Relaxed structures: SnSe2 on MoSTe

In the stack, the two sheets are strained by up to about 3% to share a cell.

The stack (Mo4S4Se6Sn3Te4), relaxed in r2SCAN+rVV10:
21
Lattice="6.6615 0 0 -3.3307 5.769 0 0 0 24.1908" pbc="T T F"
S 0.001 1.923 6.994
S 3.331 1.923 6.994
S -1.665 4.807 6.994
S 1.665 4.808 6.994
Mo 3.329 0.001 8.465
Mo -1.665 2.883 8.464
Mo 1.667 2.885 8.463
Mo 3.331 5.768 8.463
Te 0.005 1.922 10.362
Te 3.332 1.924 10.373
Te -1.667 4.804 10.37
Te 1.661 4.811 10.367
Se 2.534 0.172 14.033
Se -0.806 2.094 14.038
Se 2.534 4.013 14.035
Sn 0.31 0.169 15.618
Sn 3.641 2.093 15.617
Sn 0.309 4.017 15.618
Se 4.751 0.169 17.184
Se 1.419 2.093 17.183
Se -1.911 4.018 17.185
